Relaxed surfaces of Hf3ZrO8 (P-1)

Miller indices refer to the conventional cell with roughly a = 5.2 Å, b = 5.3 Å, c = 10.4 Å, alpha = 89.9°, beta = 89.9°, gamma = 80.2°. A slab's termination, or an adsorbate's site, needn't be the most stable one. Unless it was free, the lattice is the bulk crystal's, which may come from another functional.

A (11-2) slab (24 Hf, 64 O and 8 Zr atoms), relaxed in r2SCAN:
96
Lattice="6.731 0 0 0.2702 13.0826 0 0 0 26.9463" pbc="T T F"
O 6.651 4.556 7.501
O 3.462 11.088 7.495
O 0.454 11.956 7.941
O 1.674 2.181 8.047
O 3.705 5.412 7.955
O 5.177 8.755 8.068
Zr 1.674 4.449 8.367
O 1.537 6.573 8.425
Hf 5.216 10.989 8.414
O 4.771 0.012 8.477
O 5.384 2.397 8.627
O 2.155 8.935 8.633
Hf 0.038 0.814 8.668
Hf 3.539 7.35 8.666
Hf 5.286 4.453 8.947
Zr 2.09 11.003 8.897
Hf 3.457 1.516 8.959
Hf 0.228 8.058 8.959
O 5.502 6.613 9.45
O 1.996 0.082 9.464
O 3.312 3.497 9.649
O 6.796 10.048 9.654
O 0.482 4.3 9.983
O 4.009 10.863 9.995
O 6.54 0.563 10.634
O 3.285 7.092 10.624
O 3.732 1.264 11.018
O 0.524 7.806 11.012
O 5.044 4.671 11.221
O 1.815 11.232 11.252
Hf 1.748 0.325 11.565
Zr 5.247 6.874 11.569
O 1.579 2.374 11.744
O 5.077 8.922 11.724
Hf 3.523 3.313 11.777
Hf 0.301 9.856 11.776
Hf 0.27 3.944 11.979
Hf 3.765 10.491 11.984
O 2.21 4.855 12.062
O 5.712 11.393 12.078
Zr 5.252 0.333 12.262
Hf 2.017 6.873 12.26
O 2.262 9.068 12.543
O 5.49 2.547 12.565
O 6.785 5.965 12.763
O 3.539 12.513 12.772
O 0.443 0.181 13.134
O 3.926 6.713 13.125
O 3.343 2.955 13.822
O 6.826 9.487 13.812
O 0.485 3.703 14.183
O 4.001 10.238 14.174
O 5.007 0.6 14.403
O 1.779 7.121 14.382
Hf 5.252 2.795 14.686
Zr 2.017 9.335 14.684
O 5.059 4.813 14.884
O 1.828 11.357 14.868
Hf 0.269 5.724 14.967
Hf 3.774 12.259 14.963
O 2.192 0.745 15.222
Hf 3.747 6.355 15.169
O 5.691 7.294 15.202
Hf 0.508 12.895 15.171
Zr 2.022 2.794 15.377
Hf 5.521 9.343 15.381
O 2.225 4.997 15.725
O 5.724 11.519 15.694
O 6.745 1.862 15.934
O 3.537 8.404 15.928
O 3.985 2.576 16.322
O 0.729 9.105 16.312
O 6.787 5.368 16.964
O 3.531 11.887 16.951
O 3.958 6.171 17.297
O 0.744 12.703 17.292
O 1.767 3.055 17.496
O 5.273 9.586 17.482
Hf 0.31 1.61 17.987
Hf 1.983 5.214 18
Hf 3.812 8.152 17.987
Zr 5.45 11.747 18.049
O 5.114 0.733 18.314
Hf 3.73 2.318 18.281
O 1.885 7.271 18.32
Hf 0.5 8.854 18.279
O 5.732 3.095 18.522
O 2.499 9.656 18.469
Hf 2.323 11.761 18.532
Zr 5.595 5.219 18.579
O 2.092 0.913 18.878
O 5.595 7.487 18.899
O 3.565 4.256 18.991
O 0.354 10.794 19.005
O 0.618 5.112 19.445
O 4.077 11.663 19.452

A (112) slab (24 Hf, 64 O and 8 Zr atoms), relaxed in r2SCAN:
96
Lattice="6.731 0 0 -0.2682 13.0622 0 0 0 26.9397" pbc="T T F"
O 1.7 4.54 7.502
O 4.915 11.08 7.491
O 5.452 3.704 7.947
O 1.938 10.251 7.93
O 3.461 6.869 8.031
O 0.176 0.354 8.052
Hf 3.457 4.665 8.392
O 6.514 9.083 8.429
Hf -0.061 11.189 8.381
O 3.309 2.55 8.452
O 0.392 6.694 8.61
Zr 1.783 8.288 8.639
O 3.922 0.163 8.651
Hf 5.289 1.761 8.672
Zr 1.979 1.048 8.935
Hf 0.332 4.639 8.92
Hf 5.214 7.575 8.946
Hf 3.556 11.169 8.919
O 3.752 9.023 9.437
O 0.511 2.495 9.455
O 5.058 5.592 9.647
O 1.548 12.121 9.647
O 2.254 4.805 9.983
O 5.48 11.305 9.975
O 5.051 2.018 10.637
O 1.545 8.547 10.617
O 2.267 1.312 11.02
O 5.498 7.855 11
O 0.083 4.418 11.22
O 3.288 10.948 11.216
Hf 3.498 8.776 11.546
Hf 0.272 2.249 11.561
O 0.107 0.201 11.72
O 3.324 6.736 11.722
Zr 5.278 5.786 11.785
Hf 1.775 12.324 11.776
Hf 2.022 5.162 11.978
Zr 5.251 11.692 11.969
O 3.952 4.248 12.081
O 0.47 10.775 12.074
Hf 3.771 2.228 12.258
Hf 0.27 8.759 12.252
O 3.997 0.043 12.56
O 0.516 6.575 12.561
O 1.797 3.134 12.751
O 5.024 9.651 12.761
O 5.692 2.394 13.12
O 2.188 8.917 13.104
O 5.084 6.164 13.836
O 1.58 12.687 13.82
O 2.248 5.43 14.178
O 5.475 11.947 14.189
O 3.544 1.975 14.38
O 0.025 8.506 14.379
Hf 0.271 6.322 14.688
Hf 3.501 12.853 14.682
O 0.071 4.306 14.866
O 3.321 10.833 14.858
Zr 2.022 3.389 14.971
Hf 5.25 9.919 14.962
O 0.702 1.818 15.22
Hf 5.497 2.757 15.164
O 3.948 8.345 15.218
Zr 1.994 9.295 15.154
Hf 3.775 6.304 15.393
Hf 0.269 12.832 15.379
O 3.984 4.132 15.724
O 0.458 10.663 15.719
O 5.274 0.707 15.919
O 1.774 7.226 15.94
O 2.489 0.001 16.303
O 5.727 6.534 16.322
O 1.792 3.776 16.965
O 5.019 10.275 16.957
O 5.725 2.96 17.293
O 2.214 9.489 17.292
O 3.52 6.058 17.503
O 0.03 12.586 17.485
Zr 5.562 0.97 18.004
Hf 3.717 3.912 18.021
Hf 2.058 7.506 17.993
Hf 0.209 10.442 18.02
Hf 2.252 0.258 18.268
O 3.618 1.856 18.289
Zr 5.489 6.793 18.301
O 0.149 8.387 18.33
O 0.758 5.998 18.51
Hf 3.815 10.415 18.548
O 3.963 12.531 18.488
Hf 0.602 3.892 18.559
O 0.634 1.665 18.887
O 3.812 8.212 18.908
O 5.335 4.83 19.009
O 1.82 11.376 18.993
O 2.358 4 19.449
O 5.572 10.541 19.438

A (-112) slab (24 Hf, 64 O and 8 Zr atoms), relaxed in r2SCAN:
96
Lattice="7.9486 0 0 -0.2112 12.3704 0 0 0 25.8611" pbc="T T F"
O 4.925 5.657 7.588
O 0.829 11.841 7.604
O 1.972 2.309 7.877
O 5.263 2.759 7.94
O 5.868 8.504 7.869
O 1.194 8.915 7.944
O 0.052 5.515 8.136
O 3.917 11.663 8.121
Zr 3.859 1.56 8.594
Hf 6.2 4.492 8.563
Hf 7.719 7.743 8.619
Hf 2.1 10.659 8.551
Hf 0.531 0.976 8.795
Zr 4.389 7.159 8.767
Hf 1.63 4.189 8.892
Hf 5.497 10.38 8.883
O 7.811 3.042 9.196
O 3.745 9.234 9.221
O 6.595 12.126 9.247
O 2.731 5.924 9.254
O 2.186 0.276 9.719
O 6.068 6.463 9.713
O 7.07 9.342 9.847
O 3.184 3.161 9.859
O 4.823 1.259 10.392
O 0.748 7.429 10.385
O 5.799 4.086 10.587
O 1.742 10.269 10.584
O 1.101 4.616 10.823
O 4.982 10.793 10.825
O 0.113 1.199 10.992
O 3.985 7.392 11.003
Hf 6.246 0.147 11.315
Hf 2.171 6.335 11.32
Zr 7.61 3.264 11.446
Hf 3.535 9.447 11.433
Hf 4.185 2.872 11.602
Zr 0.106 9.062 11.604
Hf 5.591 6.015 11.71
Hf 1.517 12.199 11.71
O 3.754 4.93 12.026
O 7.629 11.13 12.04
O 2.778 1.53 12.196
O 6.659 7.702 12.204
O 6.018 2.093 12.462
O 1.967 8.282 12.462
O 6.977 4.91 12.686
O 2.916 11.087 12.661
O 0.734 3.112 13.2
O 4.621 9.289 13.175
O 1.682 5.918 13.399
O 5.58 12.106 13.399
O 1.082 0.299 13.665
O 4.938 6.498 13.658
O 3.969 3.069 13.821
O -0.105 9.27 13.836
Hf 2.132 2 14.151
Hf 6.007 8.185 14.152
Zr 3.543 5.137 14.257
Hf 7.413 11.327 14.259
Hf 0.114 4.753 14.428
Zr 3.988 10.935 14.415
Hf 5.563 1.682 14.546
Hf 1.478 7.865 14.541
O 3.747 0.63 14.869
O 7.613 6.807 14.858
O 6.616 3.406 15.036
O 2.548 9.583 15.038
O 1.907 3.931 15.277
O 5.799 10.113 15.274
O 6.986 0.57 15.469
O 2.901 6.771 15.476
O 4.528 4.857 16.014
O 0.465 11.039 16.002
O 1.674 1.553 16.142
O 5.529 7.737 16.148
O 5.003 2.073 16.614
O 7.853 4.966 16.64
O 0.918 8.276 16.607
O 3.787 11.157 16.665
Hf 6.101 3.82 16.978
Hf 2.019 10.011 16.969
Hf 3.33 0.853 17.066
Zr 7.209 7.04 17.094
Hf 3.879 6.456 17.242
Zr 0.002 0.269 17.267
Hf 1.549 3.541 17.31
Hf 5.398 9.708 17.298
O 7.681 2.536 17.74
O 3.597 8.684 17.725
O 2.455 5.284 17.917
O 6.335 11.441 17.922
O 5.73 5.696 17.992
O 1.677 11.89 17.984
O 2.82 2.358 18.257
O 6.673 8.543 18.273

A (1-12) slab (24 Hf, 64 O and 8 Zr atoms), relaxed in r2SCAN:
96
Lattice="7.9486 0 0 0.2447 12.3709 0 0 0 25.859" pbc="T T F"
O 2.861 4.318 7.594
O 6.93 10.522 7.621
O 7.073 1.065 7.935
O 3.808 1.514 7.871
O 3.218 7.272 7.928
O 7.895 7.686 7.879
O 5.966 4.462 8.136
O 2.068 10.645 8.126
Zr 4.119 5.514 8.516
Hf 0.27 11.695 8.544
Hf 5.666 2.255 8.619
Hf 1.798 8.446 8.625
Hf 2.355 2.804 8.804
Hf 6.443 8.993 8.804
Hf 7.545 5.793 8.886
Zr 3.702 11.972 8.863
O 1.684 0.762 9.196
O 0.701 4.045 9.241
O 5.795 6.948 9.21
O 4.773 10.208 9.262
O 4.016 3.504 9.719
O 8.108 9.689 9.715
O 1.165 6.82 9.849
O 5.017 0.639 9.85
O 6.645 2.537 10.388
O 2.773 8.736 10.398
O 3.779 5.905 10.593
O 7.875 12.098 10.581
O 7.021 5.382 10.817
O 3.159 11.556 10.816
O 1.953 2.572 10.996
O 6.022 8.762 10.998
Zr 0.124 3.642 11.315
Hf 4.214 9.828 11.314
Hf 1.481 0.527 11.432
Hf 5.572 6.714 11.435
Hf 6.016 0.91 11.602
Hf 2.16 7.095 11.599
Hf 3.569 3.973 11.709
Zr 7.663 10.149 11.72
O 1.735 5.051 12.037
O 5.805 11.237 12.036
O 4.62 2.264 12.186
O 0.754 8.434 12.206
O 3.995 7.875 12.443
O 7.856 1.678 12.46
O 4.973 5.064 12.668
O 1.112 11.261 12.677
O 2.554 0.677 13.182
O 6.641 6.873 13.191
O 7.619 4.063 13.416
O 3.758 10.259 13.399
O 2.912 3.504 13.653
O 6.994 9.674 13.673
O 5.81 0.701 13.823
O 1.931 6.887 13.822
Zr 3.951 1.789 14.139
Hf 8.046 7.965 14.15
Hf 1.506 4.842 14.26
Hf 5.599 11.027 14.257
Hf 6.043 5.223 14.424
Hf 2.185 11.411 14.427
Hf 7.4 2.109 14.545
Zr 3.541 8.296 14.544
O 5.593 3.176 14.861
O 1.712 9.366 14.863
O 0.507 0.382 15.043
O 4.593 6.555 15.042
O 7.836 6.032 15.266
O 3.984 12.211 15.278
O 0.893 3.202 15.461
O 4.969 9.401 15.471
O 2.501 5.118 16.01
O 6.597 11.299 16.009
O 3.507 2.249 16.144
O 7.599 8.434 16.14
O 6.841 1.73 16.597
O 5.819 4.99 16.649
O 2.965 7.893 16.618
O 1.982 11.176 16.663
Hf 4.069 6.145 16.973
Zr 8.157 12.337 16.996
Hf 5.171 2.945 17.055
Hf 1.311 9.133 17.055
Hf 1.868 3.492 17.234
Hf 5.948 9.682 17.24
Hf 3.396 0.242 17.315
Zr 7.495 6.423 17.344
O 1.598 1.293 17.733
O 5.648 7.476 17.723
O 0.448 4.666 17.931
O 4.542 10.873 17.924
O 3.719 4.252 17.98
O 7.807 10.424 17.988
O 4.684 1.415 18.238
O 0.804 7.619 18.265

A (010) slab (12 Hf, 32 O and 4 Zr atoms), relaxed in r2SCAN:
48
Lattice="5.1201 0 0 -0.0124 10.3817 0 0 0 25.2423" pbc="T T F"
O 0.622 6.271 7.641
O 0.651 1.097 7.651
O 3.403 3.627 7.913
O 3.423 8.837 7.894
Hf 1.891 2.355 8.55
Zr 1.879 7.551 8.507
Hf 4.589 4.988 8.754
Hf 4.599 10.194 8.753
O 3.164 1.083 9.325
O 3.128 6.257 9.301
O 1.043 3.893 9.633
O 1.04 9.084 9.642
O 0.785 1.362 10.246
O 0.742 6.549 10.244
O 3.813 4.194 10.632
O 3.82 9.378 10.623
Hf 2.246 0.212 11.126
Hf 2.221 5.419 11.119
Zr 5.052 2.829 11.461
Hf 5.052 8.022 11.456
O 3.477 6.768 11.93
O 3.484 1.565 11.963
O 1.493 3.918 12.379
O 1.472 9.108 12.364
O 1.134 1.256 12.879
O 1.113 6.447 12.863
O 4.249 3.597 13.312
O 4.242 8.799 13.279
Hf 2.674 2.343 13.787
Zr 2.674 7.536 13.782
Hf 0.385 4.946 14.124
Hf 0.36 10.152 14.116
O 3.906 0.987 14.619
O 3.913 6.171 14.61
O 1.864 3.816 14.999
O 1.821 9.003 14.996
O 1.566 1.28 15.6
O 1.563 6.472 15.609
O 4.598 4.107 15.941
O 4.562 9.282 15.917
Hf 3.127 0.17 16.489
Hf 3.137 5.376 16.488
Zr 0.727 2.814 16.735
Hf 0.715 8.009 16.692
O 4.303 1.528 17.348
O 4.323 6.738 17.33
O 1.984 4.093 17.601
O 1.955 9.267 17.591

A (1-20) slab (30 Hf, 80 O and 10 Zr atoms), relaxed in r2SCAN:
120
Lattice="10.3817 0 0 -0.0189 12.2786 0 0 0 24.8487" pbc="T T F"
O 4.268 3.035 7.341
O 9.449 3.047 7.342
O 3.512 9.192 7.342
O 8.717 9.198 7.324
O 3.832 0.115 7.926
O 9.011 0.117 7.939
Hf 8.144 4.449 7.913
Zr 2.964 4.452 7.876
O 9.155 6.242 7.92
O 3.958 6.269 7.931
Hf 4.816 10.589 7.917
Hf 10.012 10.604 7.918
O 1.112 12.194 8.23
O 6.639 6.016 8.254
O 1.445 6.072 8.251
O 6.314 12.175 8.254
Hf -0.002 1.682 8.485
Hf 5.207 1.664 8.49
Hf 2.575 7.824 8.488
Zr 7.775 7.821 8.458
O 1.62 3.069 8.622
O 6.811 3.055 8.611
O 0.967 9.227 8.625
O 6.145 9.206 8.62
O 3.644 4.463 9.724
O 8.844 4.455 9.733
Hf 5.12 6.025 9.689
Hf 10.315 6.029 9.685
O 4.126 10.586 9.739
O 9.308 10.59 9.736
Zr 2.633 12.162 9.681
Hf 7.832 12.161 9.693
O 3.854 1.682 10.023
O 9.043 1.664 10.026
O 3.93 7.809 10.021
O 9.123 7.802 10.02
O 6.372 1.33 10.466
O 1.178 1.359 10.463
O 1.385 7.497 10.459
O 6.579 7.477 10.47
Hf 2.327 3.126 10.688
Zr 7.518 3.117 10.711
Hf 5.439 9.247 10.705
Hf 0.244 9.255 10.707
O 0.989 4.629 10.805
O 6.163 4.609 10.806
O 6.777 10.749 10.796
O 1.583 10.757 10.818
O 4.35 6.095 11.794
O 9.531 6.095 11.79
O 3.41 12.249 11.803
O 8.607 12.244 11.782
Hf 4.92 1.303 12.038
Hf 10.122 1.3 12.045
Zr 2.848 7.426 12.041
Hf 8.037 7.43 12.036
O 3.857 3.17 12.206
O 9.051 3.158 12.237
O 3.916 9.315 12.223
O 9.109 9.287 12.214
O 1.317 2.863 12.612
O 6.511 2.851 12.643
O 1.24 9.013 12.634
O 6.433 8.985 12.626
Hf 0.247 4.721 12.803
Hf 5.449 4.718 12.811
Hf 2.312 10.87 12.813
Zr 7.501 10.874 12.808
O 6.939 6.051 13.045
O 1.742 6.056 13.066
O 0.818 12.205 13.059
O 5.999 12.205 13.055
O 4.205 1.412 14.042
O 9.379 1.392 14.043
O 8.766 7.543 14.031
Zr 2.851 2.904 14.137
O 3.573 7.55 14.053
Hf 10.105 9.045 14.141
Hf 4.91 9.053 14.144
Hf 8.041 2.895 14.161
O 3.996 4.691 14.383
O 9.19 4.662 14.386
O 3.771 10.823 14.379
O 8.965 10.803 14.389
O 6.514 4.339 14.825
O 1.325 4.357 14.823
O 1.227 10.497 14.829
O 6.419 10.491 14.828
O 1.524 1.566 15.116
O 6.724 1.558 15.125
O 1.041 7.709 15.113
O 6.223 7.714 15.109
Hf 2.518 6.139 15.156
Zr 7.716 6.138 15.167
Hf 0.034 12.271 15.164
Hf 5.23 12.274 15.159
O 3.557 2.966 16.238
O 8.749 2.952 16.227
O 4.204 9.094 16.229
O 9.382 9.072 16.224
Hf 10.37 4.339 16.363
Hf 5.161 4.357 16.359
Zr 2.574 10.478 16.391
Hf 7.775 10.475 16.36
O 3.729 0.005 16.595
O 4.036 6.125 16.595
O 9.237 6.106 16.619
O 8.904 12.227 16.598
Hf 2.224 1.572 16.935
O 1.357 5.904 16.91
O 6.537 5.906 16.923
Hf 0.337 7.695 16.931
Hf 5.534 7.711 16.932
O 6.391 12.031 16.918
O 1.194 12.058 16.929
Zr 7.404 1.569 16.973
O 0.92 2.974 17.507
O 6.101 2.986 17.508
O 1.632 9.102 17.525
O 6.837 9.107 17.506

A (102) slab (18 Hf, 48 O and 6 Zr atoms), relaxed in r2SCAN:
72
Lattice="5.2941 0 0 -1.675 14.477 0 0 0 24.4864" pbc="T T F"
O -0.064 6.628 7.587
O 2.722 6.715 7.638
O -0.895 13.879 7.582
O 1.888 13.963 7.635
O 1.089 2.341 7.702
O 0.2 9.624 7.718
O 3.801 2.967 7.907
O 2.904 10.171 7.921
Zr 3.072 12.264 7.945
Hf 3.905 5.041 7.971
Hf 4.84 1.109 8.094
Hf 3.993 8.351 8.098
O 2.253 4.734 9.081
O 1.403 11.963 9.068
Hf 1.262 6.536 9.189
Hf 0.428 13.77 9.183
Zr 2.116 2.687 9.324
Hf 1.275 9.926 9.328
O -0.373 5.158 9.606
O -1.213 12.389 9.591
O 3.387 1.001 9.666
O 2.529 8.246 9.661
O 0.715 0.924 9.784
O -0.115 8.17 9.775
O 0.922 3.13 11.122
O 0.095 10.378 11.114
O 3.597 3.198 11.193
O 2.741 10.447 11.182
O 1.255 6.12 11.276
O 0.422 13.345 11.263
Hf 4.792 1.454 11.466
Zr 3.953 8.69 11.474
Hf -1.274 12.086 11.648
Hf -0.437 4.85 11.654
O 3.906 6.645 11.816
O 3.084 13.887 11.8
O 3.103 1.192 12.67
O 2.25 8.426 12.686
Hf 2.151 2.986 12.832
Hf 1.314 10.227 12.838
Hf 2.217 6.382 13.02
Zr 1.38 13.623 13.013
O 0.459 1.716 13.21
O -0.383 8.968 13.224
O 3.412 4.638 13.293
O 2.593 11.866 13.304
O 0.792 4.706 13.364
O -0.055 11.935 13.372
O 0.999 6.912 14.702
O 0.154 14.143 14.711
O 3.622 6.835 14.821
O 2.805 14.067 14.825
O 2.088 2.678 14.88
O 1.253 9.924 14.895
Zr -0.401 5.149 15.163
Hf -1.235 12.387 15.159
Hf 0.453 1.3 15.297
Hf -0.389 8.543 15.303
O 4.756 3.102 15.405
O 3.931 10.35 15.418
Hf 2.168 6.727 16.392
Hf 1.34 13.962 16.389
Hf 3.104 2.795 16.515
Zr 2.262 10.049 16.541
O 3.208 4.869 16.579
O 2.429 12.142 16.565
O 4.286 1.121 16.848
O 0.626 5.495 16.785
O -0.161 12.689 16.768
O 1.778 1.208 16.899
O 0.935 8.434 16.904
O 3.446 8.35 16.852

A (10-2) slab (18 Hf, 48 O and 6 Zr atoms), relaxed in r2SCAN:
72
Lattice="5.2941 0 0 1.7014 14.4914 0 0 0 24.4986" pbc="T T F"
O 0.91 6.097 7.646
O 3.405 6.192 7.586
O 1.767 13.378 7.65
O 4.287 13.47 7.589
O 3.71 3.217 7.728
O 4.592 10.494 7.711
O 1.115 2.62 7.926
O 1.98 9.852 7.93
Hf 1.247 0.551 7.981
Hf 2.077 7.781 7.976
Hf 2.184 4.455 8.105
Zr 3.055 11.712 8.074
O 4.898 0.857 9.115
O 5.706 8.116 9.065
Zr 4.739 6.287 9.191
Hf 5.605 13.545 9.199
Hf 4.758 2.89 9.351
Hf 5.623 10.149 9.351
O 2.275 0.427 9.609
O 3.075 7.656 9.614
O 0.73 4.553 9.677
O 1.585 11.824 9.672
O 3.352 4.64 9.794
O 4.231 11.904 9.793
O 3.571 2.462 11.12
O 4.398 9.698 11.098
O 0.926 2.388 11.203
O 1.776 9.63 11.167
O 4.738 6.725 11.285
O 5.605 13.952 11.292
Hf 2.129 4.13 11.471
Hf 2.978 11.379 11.455
Zr 2.195 0.72 11.666
Hf 3.039 7.968 11.657
O 2.096 6.167 11.819
O 2.945 13.412 11.825
O 5.73 4.403 12.68
O 6.583 11.649 12.674
Hf 4.787 2.602 12.842
Zr 5.632 9.85 12.833
Hf 5.698 6.44 13.028
Hf 6.55 13.683 13.044
O 3.089 3.846 13.214
O 3.923 11.109 13.207
O 0.756 0.94 13.331
O 1.607 8.182 13.296
O 3.428 0.873 13.401
O 4.256 8.108 13.379
O 4.475 5.93 14.704
O 5.297 13.158 14.705
O 1.802 6.017 14.821
O 2.648 13.238 14.827
O 4.752 2.914 14.884
O 5.551 10.143 14.89
Hf 2.203 0.421 15.148
Hf 3.069 7.68 15.148
Zr 3.088 4.283 15.308
Hf 3.923 11.516 15.299
O 2.12 2.455 15.433
O 2.929 9.713 15.384
Hf 5.642 6.115 16.394
Zr 6.473 13.349 16.425
Hf 0.455 2.789 16.523
Hf 1.285 10.019 16.517
O 0.552 0.718 16.569
O 1.418 7.95 16.572
O 3.234 0.076 16.787
O 4.116 7.353 16.77
O 2.466 11.684 16.849
O 4.421 4.378 16.913
O 1.622 4.474 16.853
O 5.241 11.591 16.909

A (110) slab (18 Hf, 48 O and 6 Zr atoms), relaxed in r2SCAN:
72
Lattice="6.731 0 0 0.001 10.3817 0 0 0 28.7416" pbc="T T F"
O 6.706 2.816 7.428
Zr 1.731 2.792 8.396
O 3.738 3.94 8.443
O 3.444 1.386 8.495
Hf 5.213 2.532 8.78
O 1.478 4.55 9.389
O 1.66 9.712 9.447
O 0.544 1.939 9.697
Hf 3.467 10.265 10.129
Hf 3.535 5.014 10.175
O 5.496 3.926 10.292
O 5.43 9.282 10.278
O 5 1.361 10.535
O 5.126 6.389 10.514
Hf 0.334 0.129 10.651
Hf 0.212 5.357 10.813
O 2.109 6.257 11.038
O 2.309 0.841 11.438
O 3.261 3.558 11.49
O 3.31 8.681 11.475
Hf 5.227 8.046 11.957
Zr 5.282 2.752 12.13
O 0.49 9.069 12.23
O 0.526 3.909 12.253
O 0.051 6.553 12.541
O 0.071 1.356 12.555
Zr 2.019 7.609 12.625
Hf 2.014 2.388 12.698
O 3.944 6.871 13.173
O 3.954 1.801 13.325
O 5.097 4.343 13.463
O 5.059 9.527 13.461
Hf 0.252 10.189 14.098
O 2.238 3.955 14.238
Hf 0.264 5.007 14.156
O 2.246 9.149 14.231
O 1.794 1.265 14.511
O 1.802 6.458 14.504
Hf 3.787 0.225 14.644
Hf 3.775 5.407 14.585
O 5.712 0.887 15.28
O 5.673 6.071 15.279
O 0.086 8.613 15.417
O 0.096 3.543 15.568
Hf 2.025 8.026 16.044
Zr 2.021 2.804 16.117
O 3.989 3.861 16.201
O 3.968 9.058 16.186
O 3.55 1.345 16.511
O 3.513 6.505 16.489
Zr 5.489 7.662 16.612
Hf 5.543 2.368 16.784
O 0.729 1.733 17.267
O 0.778 6.855 17.252
O 1.731 9.573 17.303
O 1.931 4.157 17.704
Hf 3.828 5.057 17.928
Hf 3.705 10.285 18.091
O 5.645 4.024 18.228
O 5.77 9.053 18.207
O 5.274 6.488 18.449
O 5.34 1.132 18.464
Hf 0.573 0.149 18.613
Hf 0.504 5.399 18.567
O 3.496 8.475 19.045
O 2.379 0.702 19.295
O 2.562 5.864 19.353
Hf 5.558 7.882 19.962
O 0.595 9.028 20.246
O 0.302 6.474 20.298
Zr 2.308 7.621 20.346
O 4.065 7.598 21.314
